Relaxed structures: C2/m CuAl(001) on R-3m RbLaO2(0001)

4 cells of CuAl(001) on 8 of RbLaO2(0001), with [110] along [1-100]; the film is strained by +4.1% and −4.9% in the plane and +0.5% along its normal. The learned potential PET-MAD placed the film on the substrate, for up to three pairs of terminations. DFT then relaxed up to 6 Å on each side of the interface, with the rest of the substrate held and the rest of the film rigid, and the same atoms of each slab alone.

The interface (60 Al, 60 Cu, 24 La, 48 O and 24 Rb atoms), relaxed in r2SCAN+rVV10:
216
Lattice="-5.5835 -3.2237 0 7.4447 -12.8946 0 0 0 50.4" pbc="T T F"
Rb 3.526 -13.009 6.665
Rb 1.665 -9.785 6.665
Rb -0.196 -6.561 6.665
Rb -2.057 -3.338 6.665
O 3.605 -10.812 8.434
O 1.744 -7.588 8.434
O -0.117 -4.365 8.434
O -1.979 -1.141 8.434
O 1.913 -13.938 8.626
O 0.052 -10.715 8.626
O -1.809 -7.491 8.626
O -3.67 -4.267 8.626
La 5.581 -11.818 9.559
La 3.72 -8.594 9.559
La 1.859 -5.37 9.559
La -0.002 -2.147 9.559
La 3.703 -15.052 9.792
La 1.842 -11.828 9.792
La -0.02 -8.604 9.792
La -1.881 -5.38 9.792
O 3.762 -12.87 10.934
O 5.517 -9.71 10.852
O 1.901 -9.647 10.934
O 3.656 -6.487 10.852
O 0.04 -6.423 10.934
O 1.795 -3.263 10.852
O -1.822 -3.199 10.934
O -0.067 -0.039 10.852
Rb 1.861 -13.969 12.905
Rb 0 -10.745 12.905
Rb 3.722 -10.745 12.905
Rb -1.861 -7.522 12.905
Rb 1.861 -7.522 12.905
Rb -3.722 -4.298 12.905
Rb 0 -4.298 12.905
Rb -1.861 -1.075 12.905
O 1.861 -11.82 14.959
O 5.583 -11.82 14.959
O 0 -8.596 14.959
O 3.722 -8.596 14.959
O -1.861 -5.373 14.959
O 1.861 -5.373 14.959
O -3.722 -2.149 14.959
O 0 -2.149 14.959
La 3.722 -12.895 16.151
La 1.861 -9.671 16.151
La 5.584 -9.671 16.151
La 0 -6.447 16.151
La 3.722 -6.447 16.151
La -1.861 -3.224 16.151
La 1.861 -3.224 16.151
La 0 0 16.151
O 1.861 -13.969 17.342
O 0 -10.745 17.342
O 3.722 -10.745 17.342
O -1.861 -7.522 17.342
O 1.861 -7.522 17.342
O -3.722 -4.298 17.342
O 0 -4.298 17.342
O -1.861 -1.075 17.342
Rb 1.861 -11.82 19.396
Rb 5.583 -11.82 19.396
Rb 0 -8.596 19.396
Rb 3.722 -8.596 19.396
Rb -1.861 -5.373 19.396
Rb 1.861 -5.373 19.396
Rb -3.722 -2.149 19.396
Rb 0 -2.149 19.396
O 3.685 -12.934 21.344
O 0.081 -12.852 21.438
O 1.82 -9.688 21.36
O -0.044 -6.473 21.386
O -1.903 -3.272 21.37
O -5.518 -3.207 21.442
O -1.786 -9.625 21.476
O -3.663 -6.429 21.479
La 3.748 -10.738 22.462
La 1.88 -7.511 22.514
La 0.008 -4.309 22.549
La -1.848 -1.089 22.497
La 1.856 -13.981 22.725
La -3.741 -4.323 22.732
La 0.02 -10.74 22.783
La -1.859 -7.532 22.79
O 5.519 -11.856 23.614
O 3.695 -8.638 23.628
O 1.797 -5.434 23.69
O -0.094 -2.2 23.674
O 2.01 -11.749 23.814
O -1.763 -5.331 23.848
O -3.626 -2.098 23.802
O 0.152 -8.529 23.861
Rb 3.905 -12.816 25.548
Rb 2.245 -9.522 25.648
Rb -1.867 -3.231 25.656
Rb 0.228 -6.363 25.753
Cu 3.369 -6.092 28.337
Cu 0.972 -11.71 28.4
Cu -2.791 -6.902 28.419
Cu 0.142 -3.686 28.421
Cu 4.31 -14.159 28.549
Cu 0.416 -9.296 28.474
Cu -0.421 -1.279 28.463
Cu 3.675 -11.791 28.6
Al 2.22 -13.382 29.482
Al 5.087 -10.167 29.535
Al 1.917 -7.781 29.516
Al -1.32 -5.366 29.519
Al 1.497 -5.194 29.647
Al -4.534 -3.003 29.569
Al -0.887 -10.796 29.677
Al -1.729 -2.765 29.691
Al 5.619 -12.772 29.95
Al 2.207 -10.398 29.973
Al -1.032 -7.972 29.96
Al -4.198 -5.593 29.978
Cu 1.304 -14.488 31.341
Cu 4.015 -14.473 31.292
Cu 0.729 -12.072 31.298
Cu 3.581 -8.876 31.302
Cu 0.345 -6.46 31.29
Cu 3.059 -6.426 31.308
Cu -2.893 -4.04 31.314
Cu -0.172 -4.011 31.307
Cu 5.433 -12.889 32.592
Al 2.839 -12.773 32.579
Al 4.76 -10.594 32.554
Cu 2.161 -10.478 32.604
Al -0.424 -10.363 32.602
Al 1.503 -8.177 32.561
Cu -1.085 -8.06 32.607
Al -1.737 -5.761 32.56
Al 1.911 -4.717 32.607
Al -4.994 -3.338 32.56
Cu 1.25 -2.418 32.615
Al -1.341 -2.294 32.608
Cu 1.296 -14.49 33.874
Cu 3.623 -8.849 33.874
Cu 0.365 -6.431 33.874
Cu -2.892 -4.014 33.874
Cu 4.023 -14.489 33.95
Cu 0.766 -12.072 33.95
Cu 3.093 -6.43 33.95
Cu -0.164 -4.013 33.95
Al 5.412 -12.938 35.191
Al 2.155 -10.52 35.191
Al -1.102 -8.103 35.191
Al 1.224 -2.461 35.191
Al 5.101 -10.242 35.411
Al 1.844 -7.824 35.411
Al -1.413 -5.407 35.411
Al -4.67 -2.989 35.411
Al 2.46 -13.19 35.635
Al -0.797 -10.773 35.635
Al 1.53 -5.131 35.635
Al -1.727 -2.713 35.635
Cu 3.85 -11.636 36.871
Cu 0.593 -9.218 36.871
Cu -2.664 -6.801 36.871
Cu -0.337 -1.159 36.871
Cu 6.579 -11.635 36.951
Cu 3.321 -9.217 36.951
Cu 0.064 -6.8 36.951
Cu -3.193 -4.382 36.951
Al 5.021 -13.349 38.207
Cu 2.439 -13.225 38.231
Al 1.764 -10.931 38.207
Cu -0.818 -10.808 38.231
Al -1.493 -8.513 38.207
Cu 1.508 -5.166 38.231
Al 0.833 -2.872 38.207
Cu -1.749 -2.748 38.231
Al 5.439 -9.878 38.256
Al 2.182 -7.46 38.256
Al -1.075 -5.042 38.256
Al -4.332 -2.625 38.256
Cu 3.884 -11.606 39.518
Cu 0.627 -9.188 39.518
Cu -2.63 -6.77 39.518
Cu -0.303 -1.129 39.518
Cu 6.607 -11.601 39.555
Cu 3.35 -9.183 39.555
Cu 0.093 -6.766 39.555
Cu -3.164 -4.348 39.555
Al 2.448 -13.293 40.778
Al -0.809 -10.875 40.778
Al 1.517 -5.234 40.778
Al -1.74 -2.816 40.778
Al 5.362 -13.016 41.016
Al 2.105 -10.598 41.016
Al -1.152 -8.181 41.016
Al 1.174 -2.539 41.016
Al 5.056 -10.306 41.26
Al 1.799 -7.888 41.26
Al -1.458 -5.471 41.26
Al -4.715 -3.053 41.26
Cu 4.152 -14.399 42.547
Cu 0.895 -11.981 42.547
Cu 3.221 -6.34 42.547
Cu -0.036 -3.922 42.547
Cu 3.58 -12.02 42.59
Cu 0.323 -9.602 42.59
Cu -2.934 -7.184 42.59
Cu -0.608 -1.543 42.59
Al 1.991 -13.777 43.651
Al 4.318 -8.136 43.651
Al 1.061 -5.718 43.651
Al -2.196 -3.3 43.651
Al 5.738 -12.683 43.788
Cu 5.043 -10.405 43.767
Al 2.48 -10.266 43.788
Cu 1.786 -7.987 43.767
Al -0.777 -7.848 43.788
Cu -1.471 -5.569 43.767
Al -4.034 -5.43 43.788
Cu -4.728 -3.151 43.767

The strained slab of C2/m CuAl(001) alone (60 Al and 60 Cu atoms), relaxed in r2SCAN+rVV10:
120
Lattice="-5.5835 -3.2237 0 7.4447 -12.8946 0 0 0 28.8" pbc="T T F"
Cu 4.299 -14.179 6.701
Cu 1.042 -11.761 6.7
Cu 3.37 -6.12 6.701
Cu 0.111 -3.702 6.701
Cu 3.73 -11.763 6.762
Cu 0.474 -9.345 6.762
Cu -2.783 -6.928 6.762
Cu -0.458 -1.286 6.762
Al 2.396 -13.275 7.93
Al -0.859 -10.857 7.932
Al 5.188 -10.224 7.85
Al 1.932 -7.807 7.85
Al -1.326 -5.39 7.85
Al 1.465 -5.217 7.929
Al -4.584 -2.971 7.851
Al -1.792 -2.798 7.93
Al 5.538 -12.839 8.255
Al 2.281 -10.422 8.255
Al -0.975 -8.004 8.255
Al 1.352 -2.363 8.254
Cu 1.292 -14.533 9.602
Cu 4.017 -14.501 9.604
Cu 0.76 -12.083 9.604
Cu 3.618 -8.891 9.602
Cu 0.362 -6.473 9.602
Cu 3.087 -6.441 9.604
Cu -2.896 -4.056 9.602
Cu -0.17 -4.024 9.603
Cu 5.444 -12.911 10.897
Al 2.855 -12.793 10.892
Al 4.783 -10.611 10.854
Cu 2.187 -10.493 10.898
Al -0.402 -10.375 10.893
Al 1.526 -8.193 10.854
Cu -1.07 -8.076 10.897
Al -1.731 -5.775 10.854
Al 1.924 -4.734 10.892
Al -4.988 -3.358 10.855
Cu 1.256 -2.434 10.897
Al -1.333 -2.316 10.892
Cu 1.311 -14.51 12.165
Cu 4.038 -14.509 12.242
Cu 0.781 -12.091 12.242
Cu 3.638 -8.869 12.165
Cu 0.38 -6.451 12.165
Cu 3.107 -6.45 12.242
Cu -2.877 -4.033 12.165
Cu -0.15 -4.032 12.242
Al 5.427 -12.958 13.483
Al 2.169 -10.54 13.483
Al -1.088 -8.122 13.483
Al 1.239 -2.481 13.483
Al 5.116 -10.262 13.703
Al 1.859 -7.844 13.703
Al -1.398 -5.426 13.703
Al -4.655 -3.009 13.703
Al 2.475 -13.21 13.927
Al -0.782 -10.792 13.927
Al 1.545 -5.151 13.927
Al -1.713 -2.733 13.927
Cu 3.865 -11.656 15.163
Cu 6.593 -11.655 15.242
Cu 0.608 -9.238 15.163
Cu 3.336 -9.237 15.242
Cu -2.649 -6.82 15.163
Cu 0.079 -6.819 15.242
Cu -3.178 -4.402 15.242
Cu -0.322 -1.179 15.163
Al 5.036 -13.369 16.499
Cu 2.454 -13.245 16.523
Al 1.779 -10.951 16.499
Cu -0.803 -10.827 16.523
Al 5.454 -9.898 16.547
Al -1.478 -8.533 16.499
Al 2.197 -7.48 16.547
Cu 1.523 -5.186 16.523
Al -1.06 -5.062 16.547
Al 0.848 -2.892 16.499
Cu -1.734 -2.768 16.523
Al -4.317 -2.644 16.547
Cu 3.899 -11.626 17.81
Cu 6.622 -11.621 17.847
Cu 0.642 -9.208 17.81
Cu 3.365 -9.203 17.847
Cu -2.615 -6.79 17.81
Cu 0.108 -6.785 17.847
Cu -3.149 -4.367 17.847
Cu -0.288 -1.149 17.81
Al 2.463 -13.313 19.07
Al -0.794 -10.895 19.07
Al 1.532 -5.254 19.07
Al -1.725 -2.836 19.07
Al 5.377 -13.036 19.307
Al 2.12 -10.618 19.307
Al -1.137 -8.2 19.307
Al 1.189 -2.559 19.307
Al 5.071 -10.326 19.551
Al 1.814 -7.908 19.551
Al -1.443 -5.49 19.551
Al -4.7 -3.073 19.551
Cu 4.167 -14.418 20.838
Cu 0.91 -12.001 20.838
Cu 3.236 -6.359 20.838
Cu -0.021 -3.942 20.838
Cu 3.595 -12.04 20.882
Cu 0.338 -9.622 20.882
Cu -2.919 -7.204 20.882
Cu -0.593 -1.563 20.882
Al 2.006 -13.797 21.943
Al 4.333 -8.155 21.943
Al 1.076 -5.737 21.943
Al -2.181 -3.32 21.943
Al 5.753 -12.703 22.079
Cu 5.058 -10.424 22.058
Al 2.495 -10.285 22.079
Cu 1.801 -8.007 22.058
Al -0.762 -7.868 22.079
Cu -1.456 -5.589 22.058
Al -4.019 -5.45 22.079
Cu -4.713 -3.171 22.058

The interface (60 Al, 60 Cu, 24 La, 48 O and 24 Rb atoms), relaxed in r2SCAN+rVV10:
216
Lattice="-5.5835 -3.2237 0 7.4447 -12.8946 0 0 0 50.4" pbc="T T F"
Rb 3.526 -13.009 6.645
Rb 1.665 -9.785 6.645
Rb -0.196 -6.561 6.645
Rb -2.057 -3.338 6.645
O 3.605 -10.812 8.413
O 1.744 -7.588 8.413
O -0.117 -4.365 8.413
O -1.979 -1.141 8.413
O 1.913 -13.938 8.605
O 0.052 -10.715 8.605
O -1.809 -7.491 8.605
O -3.67 -4.267 8.605
La 5.581 -11.818 9.539
La 3.72 -8.594 9.539
La 1.859 -5.37 9.539
La -0.002 -2.147 9.539
La 3.703 -15.052 9.772
La 1.842 -11.828 9.772
La -0.02 -8.604 9.772
La -1.881 -5.38 9.772
O 5.517 -9.71 10.831
O 3.656 -6.487 10.831
O 1.795 -3.263 10.831
O -0.067 -0.039 10.831
O 3.762 -12.87 10.914
O 1.901 -9.647 10.914
O 0.04 -6.423 10.914
O -1.822 -3.199 10.914
Rb 1.861 -13.969 12.885
Rb 0 -10.745 12.885
Rb 3.722 -10.745 12.885
Rb -1.861 -7.522 12.885
Rb 1.861 -7.522 12.885
Rb -3.722 -4.298 12.885
Rb 0 -4.298 12.885
Rb -1.861 -1.075 12.885
O 1.861 -11.82 14.938
O 5.583 -11.82 14.938
O 0 -8.596 14.938
O 3.722 -8.596 14.938
O -1.861 -5.373 14.938
O 1.861 -5.373 14.938
O -3.722 -2.149 14.938
O 0 -2.149 14.938
La 3.722 -12.895 16.13
La 1.861 -9.671 16.13
La 5.584 -9.671 16.13
La 0 -6.447 16.13
La 3.722 -6.447 16.13
La -1.861 -3.224 16.13
La 1.861 -3.224 16.13
La 0 0 16.13
O 1.861 -13.969 17.322
O 0 -10.745 17.322
O 3.722 -10.745 17.322
O -1.861 -7.522 17.322
O 1.861 -7.522 17.322
O -3.722 -4.298 17.322
O 0 -4.298 17.322
O -1.861 -1.075 17.322
Rb 1.861 -11.82 19.375
Rb 5.583 -11.82 19.375
Rb 0 -8.596 19.375
Rb 3.722 -8.596 19.375
Rb -1.861 -5.373 19.375
Rb 1.861 -5.373 19.375
Rb -3.722 -2.149 19.375
Rb 0 -2.149 19.375
O 1.815 -9.717 21.332
O -0.045 -6.472 21.316
O -1.913 -3.235 21.345
O 0.054 -12.877 21.438
O 3.673 -12.927 21.359
O -1.791 -9.643 21.405
O -3.653 -6.391 21.424
O 1.921 -16.08 21.457
La 1.874 -7.523 22.448
La 5.589 -13.963 22.515
La 3.726 -10.756 22.511
La 0.013 -4.278 22.454
La 1.846 -13.984 22.744
La -0.022 -10.762 22.695
La -1.859 -7.517 22.714
La -3.718 -4.295 22.767
O 3.627 -8.635 23.615
O 1.811 -5.403 23.571
O -0.051 -2.198 23.633
O 5.496 -11.873 23.666
O 1.946 -11.777 23.8
O 0.108 -8.528 23.764
O -1.718 -5.294 23.793
O -3.603 -2.085 23.835
Rb 0.275 -6.3 25.543
Rb 1.888 -9.645 25.57
Rb 3.798 -12.849 25.708
Rb -1.568 -3.07 25.699
Cu 6.525 -12.727 28.437
Cu -3.253 -5.482 28.435
Cu 5.795 -10.467 28.455
Cu 3.287 -10.298 28.531
Cu 2.539 -8.047 28.541
Cu 0.006 -7.901 28.536
Cu -3.988 -3.225 28.468
Cu -0.746 -5.651 28.565
Al 0.118 -1.687 29.533
Al 2.405 -14.288 29.563
Al 4.333 -12.158 29.575
Al 1.062 -9.748 29.599
Al 4.759 -8.635 29.589
Al -2.236 -7.344 29.554
Al 1.47 -6.227 29.631
Al -1.809 -3.814 29.607
Cu 1.754 -12.011 29.707
Cu -1.519 -9.592 29.748
Cu 0.787 -3.95 29.71
Cu -2.453 -1.532 29.679
Cu 6.443 -12.842 30.994
Cu 3.184 -10.428 31.04
Cu 5.896 -10.382 31.024
Cu -0.085 -8.005 31.046
Cu -3.342 -5.585 30.994
Cu -3.889 -3.122 31.026
Cu 2.641 -7.967 31.058
Cu -0.63 -5.542 31.064
Al 1.702 -12.088 32.279
Al -1.558 -9.672 32.3
Al 0.773 -4.024 32.28
Al -2.482 -1.606 32.262
Al 4.662 -11.816 32.466
Al 1.394 -9.396 32.476
Al -1.884 -6.981 32.459
Al 0.456 -1.341 32.452
Al 2.042 -14.728 32.686
Al 4.376 -9.088 32.696
Al 1.105 -6.664 32.703
Al -2.161 -4.248 32.692
Cu 3.409 -13.192 33.949
Cu 0.151 -10.774 33.949
Cu 2.478 -5.133 33.949
Cu -0.779 -2.715 33.949
Cu 6.137 -13.191 34.028
Cu 2.88 -10.773 34.028
Cu -0.377 -8.355 34.028
Cu -3.634 -5.937 34.028
Cu 1.997 -14.781 35.309
Al 1.322 -12.487 35.284
Al 4.997 -11.434 35.333
Cu 4.324 -9.14 35.309
Al 1.74 -9.016 35.333
Al 3.649 -6.845 35.284
Cu 1.067 -6.722 35.309
Al -1.517 -6.598 35.333
Al 0.392 -4.428 35.284
Cu -2.191 -4.304 35.309
Al -4.774 -4.18 35.333
Al -2.865 -2.01 35.284
Cu 3.441 -13.147 36.589
Cu 0.184 -10.729 36.589
Cu 2.511 -5.088 36.589
Cu -0.746 -2.67 36.589
Cu 6.168 -13.146 36.665
Cu 2.911 -10.728 36.665
Cu -0.346 -8.31 36.665
Cu -3.603 -5.893 36.665
Al 1.973 -14.818 37.906
Al 4.3 -9.177 37.906
Al 1.043 -6.759 37.906
Al -2.214 -4.341 37.906
Al 1.663 -12.122 38.126
Al -1.594 -9.704 38.126
Al 0.733 -4.063 38.126
Al -2.525 -1.645 38.126
Al 4.605 -11.847 38.35
Al 1.348 -9.429 38.35
Al -1.909 -7.011 38.35
Al 0.418 -1.37 38.35
Cu 0.421 -13.529 39.58
Cu 3.152 -13.521 39.617
Cu -0.105 -11.103 39.617
Cu 2.747 -7.888 39.58
Cu -0.51 -5.47 39.58
Cu 2.221 -5.461 39.617
Cu -3.767 -3.052 39.58
Cu -1.036 -3.044 39.617
Al 1.594 -15.242 40.917
Cu 4.588 -11.912 40.889
Al 3.921 -9.601 40.917
Cu 1.331 -9.494 40.889
Al 0.664 -7.183 40.917
Cu -1.926 -7.076 40.889
Al -2.593 -4.765 40.917
Cu 0.4 -1.435 40.889
Al 2.009 -11.796 40.96
Al -1.249 -9.378 40.96
Al 1.078 -3.736 40.96
Al -2.179 -1.319 40.96
Cu 0.43 -13.516 42.227
Cu 2.756 -7.874 42.227
Cu -0.501 -5.457 42.227
Cu -3.758 -3.039 42.227
Cu 3.177 -13.523 42.265
Cu -0.08 -11.106 42.265
Cu 2.247 -5.464 42.265
Cu -1.01 -3.046 42.265
Al 4.611 -11.915 43.471
Al 1.354 -9.497 43.471
Al -1.903 -7.079 43.471
Al 0.424 -1.438 43.471
Al 1.853 -14.932 43.837
Al 1.74 -12.131 43.848
Al -1.517 -9.713 43.848
Al 4.18 -9.291 43.837
Al 0.923 -6.873 43.837
Al -2.334 -4.455 43.837
Al 0.81 -4.072 43.848
Al -2.447 -1.654 43.848

The strained slab of C2/m CuAl(001) alone (60 Al and 60 Cu atoms), relaxed in r2SCAN+rVV10:
120
Lattice="-5.5835 -3.2237 0 7.4447 -12.8946 0 0 0 28.8" pbc="T T F"
Cu 6.532 -12.743 6.685
Cu 5.809 -10.479 6.707
Cu 3.275 -10.325 6.685
Cu 2.552 -8.061 6.707
Cu 0.018 -7.907 6.685
Cu -0.705 -5.643 6.707
Cu -3.239 -5.49 6.685
Cu -3.962 -3.226 6.707
Al 2.413 -14.306 7.826
Al 4.33 -12.17 7.778
Al 1.073 -9.752 7.778
Al 4.739 -8.665 7.826
Al -2.184 -7.334 7.778
Al 1.482 -6.247 7.826
Al -1.775 -3.83 7.826
Al 0.142 -1.693 7.778
Cu 1.749 -12.021 7.94
Cu -1.508 -9.604 7.94
Cu 0.819 -3.962 7.94
Cu -2.438 -1.544 7.94
Cu 6.45 -12.856 9.235
Cu 3.193 -10.438 9.235
Cu -0.064 -8.021 9.235
Cu -3.321 -5.603 9.235
Cu 5.907 -10.393 9.26
Cu 2.65 -7.975 9.26
Cu -0.607 -5.557 9.26
Cu -3.864 -3.139 9.26
Al 1.717 -12.1 10.504
Al -1.54 -9.682 10.504
Al 0.786 -4.041 10.504
Al -2.471 -1.623 10.504
Al 4.664 -11.832 10.677
Al 1.407 -9.414 10.677
Al -1.851 -6.996 10.677
Al 0.476 -1.355 10.677
Al 2.054 -14.74 10.911
Al 4.381 -9.099 10.911
Al 1.124 -6.681 10.911
Al -2.133 -4.263 10.911
Cu 3.428 -13.206 12.165
Cu 6.157 -13.206 12.244
Cu 0.171 -10.789 12.165
Cu 2.899 -10.788 12.244
Cu -0.358 -8.37 12.244
Cu -3.615 -5.952 12.244
Cu 2.498 -5.147 12.165
Cu -0.759 -2.73 12.165
Cu 2.017 -14.796 13.525
Al 1.342 -12.502 13.5
Al 5.017 -11.448 13.549
Cu 4.343 -9.155 13.525
Al 1.76 -9.031 13.549
Al 3.668 -6.86 13.5
Cu 1.086 -6.737 13.525
Al -1.497 -6.613 13.549
Al 0.411 -4.442 13.5
Cu -2.171 -4.319 13.525
Al -4.754 -4.195 13.549
Al -2.846 -2.025 13.5
Cu 3.461 -13.162 14.805
Cu 0.204 -10.744 14.805
Cu 2.53 -5.103 14.805
Cu -0.727 -2.685 14.805
Cu 6.188 -13.161 14.881
Cu 2.931 -10.743 14.881
Cu -0.326 -8.325 14.881
Cu -3.583 -5.907 14.881
Al 1.993 -14.833 16.122
Al 4.319 -9.192 16.122
Al 1.062 -6.774 16.122
Al -2.195 -4.356 16.122
Al 1.683 -12.137 16.342
Al -1.574 -9.719 16.342
Al 0.752 -4.078 16.342
Al -2.505 -1.66 16.342
Al 4.625 -11.862 16.566
Al 1.368 -9.444 16.566
Al -1.889 -7.026 16.566
Al 0.438 -1.385 16.566
Cu 0.441 -13.544 17.796
Cu 3.172 -13.536 17.833
Cu -0.085 -11.118 17.833
Cu 2.767 -7.902 17.796
Cu -0.49 -5.485 17.796
Cu 2.241 -5.476 17.833
Cu -3.747 -3.067 17.796
Cu -1.016 -3.059 17.833
Al 1.614 -15.257 19.133
Cu 4.608 -11.927 19.105
Al 3.941 -9.616 19.133
Cu 1.351 -9.509 19.105
Al 0.684 -7.198 19.133
Cu -1.907 -7.091 19.105
Al -2.574 -4.78 19.133
Cu 0.42 -1.45 19.105
Al 2.028 -11.81 19.176
Al -1.229 -9.393 19.176
Al 1.098 -3.751 19.176
Al -2.159 -1.334 19.176
Cu 0.449 -13.531 20.443
Cu 2.776 -7.889 20.443
Cu -0.481 -5.471 20.443
Cu -3.738 -3.054 20.443
Cu 3.197 -13.538 20.481
Cu -0.06 -11.121 20.481
Cu 2.266 -5.479 20.481
Cu -0.991 -3.061 20.481
Al 4.631 -11.93 21.687
Al 1.374 -9.512 21.687
Al -1.883 -7.094 21.687
Al 0.443 -1.453 21.687
Al 1.873 -14.947 22.053
Al 1.76 -12.146 22.064
Al -1.497 -9.728 22.064
Al 4.199 -9.306 22.053
Al 0.942 -6.888 22.053
Al -2.315 -4.47 22.053
Al 0.829 -4.087 22.064
Al -2.428 -1.669 22.064
